Relaxed structures: Pm-3m TbZn(100) on Fm-3m Al(100)

5 cells of TbZn(100) on 8 of Al(100), with [02-1] along [001]; the film is strained by +0.3% and +0.3% in the plane and −0.3% along its normal. The learned potential PET-MAD placed the film on the substrate, for up to three pairs of terminations. DFT then relaxed up to 6 Å on each side of the interface, with the rest of the substrate held and the rest of the film rigid, and the same atoms of each slab alone.

The interface (48 Al, 20 Tb and 20 Zn atoms), relaxed in r2SCAN+rVV10:
88
Lattice="5.6254 5.6254 0 -5.6254 5.6254 0 0 0 38.4" pbc="T T F"
Al 1.404 1.403 6.788
Al -1.409 4.216 6.788
Al 1.404 4.216 6.788
Al 4.217 4.216 6.788
Al -1.409 7.028 6.788
Al 1.404 7.028 6.788
Al 4.217 7.028 6.788
Al 1.404 9.841 6.788
Al -0.003 2.811 8.818
Al 2.81 2.811 8.818
Al -2.815 5.624 8.818
Al -0.002 5.624 8.818
Al 2.81 5.624 8.818
Al 5.623 5.624 8.818
Al -0.002 8.436 8.818
Al 2.81 8.436 8.818
Al -1.407 1.406 10.832
Al 1.406 1.406 10.832
Al -4.219 4.219 10.832
Al -1.407 4.219 10.832
Al 1.406 4.219 10.832
Al 4.219 4.219 10.832
Al -1.407 7.032 10.832
Al 1.406 7.032 10.832
Al 0.001 0 12.886
Al -2.811 2.813 12.9
Al -0.012 2.828 12.919
Al -2.796 5.639 12.918
Al 0.001 5.625 12.935
Al 2.798 5.612 12.919
Al -2.812 8.438 12.9
Al 0.015 8.422 12.918
Al 1.442 1.443 14.854
Al -4.179 4.186 14.853
Al 4.184 7.065 14.854
Al -1.437 9.806 14.853
Al 1.367 4.225 14.976
Al -1.397 4.261 14.976
Al -1.363 7.024 14.976
Al 1.402 6.989 14.976
Al -5.623 5.625 16.561
Al -2.81 2.813 16.834
Al -2.81 8.437 16.834
Al -0.088 2.729 16.997
Al 2.898 5.533 16.994
Al -2.892 5.716 16.997
Al 0.095 8.52 16.993
Al 0.005 5.625 17.185
Tb 1.419 3.696 19.443
Tb -1.919 4.212 19.441
Tb -5.611 5.625 19.427
Tb 1.937 7.037 19.442
Tb -1.405 7.555 19.442
Zn -1.038 2.101 21.246
Zn 3.532 4.583 21.244
Zn -3.507 6.663 21.249
Zn 1.058 9.147 21.248
Zn 0.008 5.625 21.311
Tb 1.138 3.353 22.952
Tb -2.257 4.496 22.956
Tb 2.279 6.75 22.955
Tb -1.116 7.896 22.954
Tb -5.615 5.625 23.115
Zn -1.114 2.248 24.699
Zn 3.386 4.499 24.699
Zn 0.011 5.623 24.699
Zn -3.365 6.749 24.699
Zn 1.136 8.999 24.699
Tb 1.136 3.373 26.467
Tb -2.239 4.498 26.467
Tb -5.615 5.623 26.467
Tb 2.261 6.749 26.467
Tb -1.114 7.874 26.467
Zn -1.112 2.25 28.227
Zn 3.388 4.5 28.227
Zn 0.013 5.625 28.227
Zn -3.362 6.75 28.227
Zn 1.138 9.001 28.227
Tb 1.134 3.368 30.016
Tb -2.242 4.493 30.016
Tb -5.617 5.618 30.016
Tb 2.259 6.743 30.016
Tb -1.116 7.869 30.016
Zn -1.113 2.243 31.613
Zn 3.387 4.494 31.613
Zn 0.012 5.619 31.613
Zn -3.363 6.744 31.613
Zn 1.137 8.994 31.613

The strained slab of Pm-3m TbZn(100) alone (20 Tb and 20 Zn atoms), relaxed in r2SCAN+rVV10:
40
Lattice="5.6254 5.6254 0 -5.6254 5.6254 0 0 0 25.6" pbc="T T F"
Tb 1.142 3.374 6.873
Tb -2.234 4.498 6.873
Tb -5.608 5.624 6.873
Tb 2.267 6.748 6.875
Tb -1.108 7.874 6.872
Zn -1.107 2.249 8.441
Zn 3.393 4.498 8.441
Zn 0.016 5.623 8.441
Zn -3.358 6.748 8.44
Zn 1.141 8.999 8.441
Tb 1.142 3.374 10.236
Tb -2.233 4.498 10.236
Tb -5.608 5.624 10.236
Tb 2.267 6.748 10.236
Tb -1.108 7.873 10.236
Zn -1.108 2.248 11.962
Zn 3.392 4.498 11.962
Zn 0.017 5.623 11.962
Zn -3.359 6.748 11.962
Zn 1.142 8.998 11.962
Tb 1.142 3.373 13.731
Tb -2.233 4.498 13.731
Tb -5.609 5.623 13.731
Tb 2.267 6.748 13.731
Tb -1.108 7.873 13.731
Zn -1.106 2.25 15.491
Zn 3.394 4.5 15.491
Zn 0.019 5.625 15.491
Zn -3.356 6.75 15.491
Zn 1.144 9 15.491
Tb 1.14 3.368 17.279
Tb -2.236 4.493 17.279
Tb -5.611 5.618 17.279
Tb 2.265 6.743 17.279
Tb -1.111 7.868 17.279
Zn -1.107 2.243 18.876
Zn 3.393 4.493 18.876
Zn 0.018 5.618 18.876
Zn -3.357 6.743 18.876
Zn 1.143 8.993 18.876

The interface (48 Al, 20 Tb and 20 Zn atoms), relaxed in r2SCAN+rVV10:
88
Lattice="5.6254 5.6254 0 -5.6254 5.6254 0 0 0 38.4" pbc="T T F"
Al 1.404 1.403 7.264
Al -1.409 4.216 7.264
Al 1.404 4.216 7.264
Al 4.217 4.216 7.264
Al -1.409 7.028 7.264
Al 1.404 7.028 7.264
Al 4.217 7.028 7.264
Al 1.404 9.841 7.264
Al -0.003 2.811 9.294
Al 2.81 2.811 9.294
Al -2.815 5.624 9.294
Al -0.002 5.624 9.294
Al 2.81 5.624 9.294
Al 5.623 5.624 9.294
Al -0.002 8.436 9.294
Al 2.81 8.436 9.294
Al -1.407 1.406 11.308
Al 1.406 1.406 11.308
Al -4.219 4.219 11.308
Al -1.407 4.219 11.308
Al 1.406 4.219 11.308
Al 4.219 4.219 11.308
Al -1.407 7.032 11.308
Al 1.406 7.032 11.308
Al -0.013 2.796 13.337
Al -2.801 5.642 13.333
Al 0.019 5.611 13.334
Al 2.799 8.449 13.336
Al 2.816 2.836 13.399
Al 2.84 5.622 13.399
Al -0.022 8.437 13.398
Al 0.001 11.225 13.398
Al -1.396 1.431 15.297
Al 1.404 1.406 15.334
Al -4.183 4.212 15.294
Al 1.379 4.224 15.291
Al -1.409 6.994 15.288
Al 1.413 7.031 15.334
Al -1.404 4.216 15.393
Al -1.397 9.836 15.553
Al 0.145 2.906 17.318
Al -2.964 5.553 17.31
Al -0.065 5.766 17.309
Al 2.916 8.281 17.319
Al 2.4 4.619 17.688
Al 4.676 6.045 17.695
Al -1.799 7.992 17.691
Al 0.457 9.395 17.7
Zn -1.418 4.235 18.934
Zn 1.845 2.634 19.209
Zn 2.693 6.587 19.226
Zn -4.618 5.707 19.265
Zn 0.136 7.426 19.254
Tb -1.399 9.821 20.312
Tb -0.487 1.995 20.674
Tb 0.826 5.087 20.68
Tb -2.309 6.422 20.727
Tb 2.026 8.895 20.716
Zn -4.828 5.41 22.317
Zn 3.033 6.384 22.334
Zn -0.169 7.612 22.337
Zn 2.027 2.993 22.36
Zn -1.377 4.189 22.558
Tb -0.261 1.94 24.13
Tb 0.864 5.316 24.13
Tb -2.511 6.441 24.13
Tb 1.989 8.691 24.13
Tb -1.386 9.816 24.13
Zn 1.989 3.065 25.898
Zn -1.386 4.19 25.898
Zn -4.762 5.316 25.898
Zn 3.114 6.441 25.898
Zn -0.261 7.566 25.898
Tb -0.262 1.939 27.657
Tb 0.863 5.314 27.657
Tb -2.512 6.439 27.657
Tb 1.989 8.69 27.657
Tb -1.387 9.815 27.657
Zn 1.988 3.065 29.497
Zn -1.388 4.19 29.497
Zn -4.763 5.315 29.497
Zn 3.113 6.44 29.497
Zn -0.262 7.565 29.497
Tb -0.265 1.933 31.125
Tb 0.86 5.309 31.125
Tb -2.515 6.434 31.125
Tb 1.985 8.684 31.125
Tb -1.39 9.809 31.125

The strained slab of Pm-3m TbZn(100) alone (20 Tb and 20 Zn atoms), relaxed in r2SCAN+rVV10:
40
Lattice="5.6254 5.6254 0 -5.6254 5.6254 0 0 0 25.6" pbc="T T F"
Zn 1.999 3.055 6.698
Zn -1.38 4.178 6.697
Zn -4.756 5.307 6.7
Zn 3.127 6.433 6.698
Zn -0.257 7.561 6.698
Tb -0.253 1.933 8.359
Tb 0.872 5.308 8.356
Tb -2.503 6.43 8.358
Tb 1.996 8.681 8.357
Tb -1.38 9.808 8.359
Zn 1.998 3.057 10.147
Zn -1.378 4.182 10.147
Zn -4.752 5.307 10.147
Zn 3.122 6.434 10.148
Zn -0.252 7.558 10.147
Tb -0.252 1.933 11.882
Tb 0.873 5.308 11.882
Tb -2.502 6.433 11.882
Tb 1.998 8.683 11.882
Tb -1.377 9.808 11.882
Zn 1.998 3.058 13.65
Zn -1.377 4.183 13.65
Zn -4.752 5.308 13.65
Zn 3.123 6.433 13.65
Zn -0.252 7.558 13.65
Tb -0.252 1.931 15.409
Tb 0.873 5.307 15.409
Tb -2.502 6.432 15.409
Tb 1.998 8.682 15.409
Tb -1.377 9.807 15.409
Zn 1.997 3.057 17.249
Zn -1.378 4.182 17.249
Zn -4.753 5.307 17.249
Zn 3.122 6.432 17.249
Zn -0.253 7.557 17.249
Tb -0.256 1.926 18.877
Tb 0.87 5.301 18.877
Tb -2.506 6.426 18.877
Tb 1.995 8.676 18.877
Tb -1.381 9.801 18.877
